Relaxed structures: I41/amd LuPO4(100) on P63mc InN(10-10)

2 cells of LuPO4(100) on 4 of InN(10-10), with [010] along [1-21-3]; the film is strained by +4.3% and −2.0% in the plane and −0.5% along its normal. The learned potential PET-MAD placed the film on the substrate, for up to three pairs of terminations. DFT then relaxed up to 6 Å on each side of the interface, with the rest of the substrate held and the rest of the film rigid, and the same atoms of each slab alone.

The strained slab of I41/amd LuPO4(100) alone (24 Lu, 96 O and 24 P atoms), relaxed in r2SCAN+rVV10:
144
Lattice="3.5404 5.723 0 -10.6212 5.723 0 0 0 33.6" pbc="T T F"
O -0.741 1.998 7.277
O 1.457 4.552 7.277
O -6.052 4.86 7.277
O -3.853 7.414 7.277
P 0.158 1.494 8.38
O -4.888 2.828 8.376
P -5.152 4.355 8.38
O -0.935 4.57 8.37
O -3.659 4.843 8.37
P 0.558 5.057 8.379
O -10.199 5.689 8.376
O 0.294 6.584 8.376
O -6.246 7.431 8.37
O -8.97 7.704 8.37
P -4.753 7.918 8.379
O -5.017 9.446 8.376
Lu -2.419 2.87 8.513
Lu -7.729 5.732 8.513
Lu -2.175 6.542 8.513
Lu -7.486 9.404 8.513
O -0.641 1.943 9.661
O 1.357 4.607 9.661
O -5.951 4.805 9.661
O -3.954 7.469 9.661
O -2.968 3.149 10.607
O -8.279 6.01 10.607
O -1.626 6.264 10.607
O -6.937 9.126 10.607
O 0.012 0.205 11.781
Lu -1.173 2.199 11.79
O 1.225 2.273 11.788
O -5.298 3.067 11.781
P -3.852 3.617 11.79
O -0.509 4.278 11.788
Lu 1.889 4.353 11.789
Lu -6.483 5.06 11.79
O -4.086 5.135 11.788
P -0.742 5.796 11.79
O 0.704 6.346 11.781
P -9.163 6.479 11.79
O -5.82 7.14 11.788
Lu -3.421 7.214 11.789
P -6.053 8.658 11.79
O -4.606 9.208 11.781
O -3.012 3.158 12.993
O -8.323 6.02 12.993
O -1.582 6.255 12.994
O -6.892 9.117 12.994
O -0.7 1.962 13.936
O 1.414 4.588 13.933
O -6.011 4.824 13.936
O -3.897 7.45 13.933
P 0.147 1.499 15.132
O -4.949 2.845 15.132
Lu -2.512 2.916 15.131
P -5.164 4.36 15.132
O -0.867 4.495 15.132
O -3.729 4.92 15.132
P 0.569 5.051 15.131
O -10.259 5.707 15.132
Lu -7.823 5.777 15.131
Lu -2.082 6.493 15.133
O 0.353 6.565 15.132
O -6.178 7.356 15.132
O -9.039 7.781 15.132
P -4.742 7.913 15.131
Lu -7.393 9.355 15.133
O -4.958 9.427 15.132
O -0.697 1.963 16.33
O 1.413 4.589 16.329
O -6.007 4.824 16.33
O -3.897 7.451 16.329
O -3.012 3.158 17.269
O -8.322 6.019 17.269
O -1.585 6.254 17.272
O -6.896 9.116 17.272
O 0.018 0.202 18.468
Lu -1.197 2.201 18.469
O 1.238 2.273 18.468
O -5.293 3.064 18.468
P -3.857 3.62 18.467
O -0.523 4.276 18.468
Lu 1.913 4.347 18.468
Lu -6.508 5.062 18.469
O -4.073 5.135 18.468
P -0.738 5.791 18.468
O 0.697 6.35 18.468
P -9.167 6.482 18.467
O -5.834 7.138 18.468
Lu -3.397 7.208 18.468
P -6.049 8.652 18.468
O -4.614 9.212 18.468
O -3.012 3.158 19.666
O -8.323 6.02 19.666
O -1.582 6.255 19.666
O -6.892 9.117 19.666
O -0.7 1.962 20.608
O 1.414 4.588 20.605
O -6.011 4.824 20.608
O -3.897 7.45 20.605
P 0.136 1.509 21.816
O -4.942 2.857 21.817
Lu -2.538 2.924 21.831
P -5.175 4.371 21.816
O -0.862 4.488 21.823
O -3.733 4.923 21.824
P 0.579 5.04 21.815
O -10.253 5.718 21.817
Lu -7.849 5.786 21.831
Lu -2.052 6.49 21.831
O 0.345 6.554 21.816
O -6.173 7.349 21.823
O -9.044 7.785 21.824
P -4.731 7.902 21.815
Lu -7.363 9.351 21.831
O -4.966 9.415 21.816
O -0.738 1.968 23.003
O 1.452 4.582 23.002
O -6.049 4.83 23.003
O -3.858 7.443 23.002
O -3.076 3.182 23.976
O -8.386 6.043 23.976
O -1.518 6.225 23.976
O -6.828 9.086 23.976
Lu -1.285 2.248 25.125
Lu 2.006 4.299 25.123
Lu -6.596 5.11 25.125
Lu -3.305 7.16 25.123
O -0.047 0.265 25.263
O 1.174 2.282 25.267
O -5.358 3.127 25.263
P -3.872 3.619 25.26
O -0.46 4.263 25.27
O -4.136 5.143 25.267
P -0.722 5.788 25.262
O 0.763 6.279 25.267
P -9.183 6.48 25.26
O -5.771 7.124 25.27
P -6.032 8.649 25.262
O -4.547 9.141 25.267
O -2.98 3.119 26.368
O -8.29 5.98 26.368
O -1.617 6.29 26.367
O -6.928 9.151 26.367
